Relaxed structures from a DFT study of gaseous AuCl(PMe3); name: chloro(trimethylphosphine)gold

They can include metastable forms and fragments. An ion may have rearranged or come apart. Learned potentials proposed many of the starting structures.

The neutral form of AuCl(PMe3) (1 Au, 3 C, 1 Cl, 9 H and 1 P atoms, singlet), relaxed in ωB97X-D3(BJ):
15
pbc="F F F"
Au -1.62 1.779 -0.551
Cl -3.11 3.422 -1.066
C 1.4 0.768 0.661
P -0.158 0.172 -0.052
C 0.366 -0.833 -1.468
C -0.755 -1.046 1.153
H 1.884 1.454 -0.047
H 2.078 -0.07 0.884
H 1.186 1.323 1.586
H -0.516 -1.311 -1.919
H 1.086 -1.606 -1.159
H 0.827 -0.182 -2.224
H -1.661 -1.528 0.761
H -1.017 -0.531 2.088
H 0.011 -1.81 1.355

The cation of AuCl(PMe3) (1 Au, 3 C, 1 Cl, 9 H and 1 P atoms, charge +1, doublet), relaxed in ωB97X-D3(BJ):
15
pbc="F F F"
Au -1.856 1.573 -0.235
Cl -2.247 3.428 -1.423
C 1.303 0.886 0.624
P -0.182 0.056 0.05
C 0.184 -0.754 -1.51
C -0.639 -1.201 1.255
H 1.607 1.65 -0.105
H 2.112 0.147 0.738
H 1.112 1.369 1.593
H -0.704 -1.292 -1.871
H 1.01 -1.468 -1.365
H 0.479 -0.004 -2.258
H -1.532 -1.745 0.916
H -0.844 -0.735 2.23
H 0.197 -1.91 1.362

The anion of AuCl(PMe3) (1 Au, 3 C, 1 Cl, 9 H and 1 P atoms, charge -1, doublet), relaxed in ωB97X-D3(BJ):
15
pbc="F F F"
Au -1.684 2.884 -0.238
Cl -1.041 2.438 2.057
C -0.785 -1.215 0.862
P 0.635 -1.196 -0.305
C -0.139 -0.318 -1.722
C 1.619 0.181 0.412
H -0.457 -1.624 1.83
H -1.573 -1.874 0.464
H -1.192 -0.204 1.028
H 0.63 -0.087 -2.477
H -0.626 0.622 -1.409
H -0.891 -0.97 -2.193
H 2.428 0.452 -0.285
H 2.081 -0.152 1.355
H 0.995 1.064 0.621
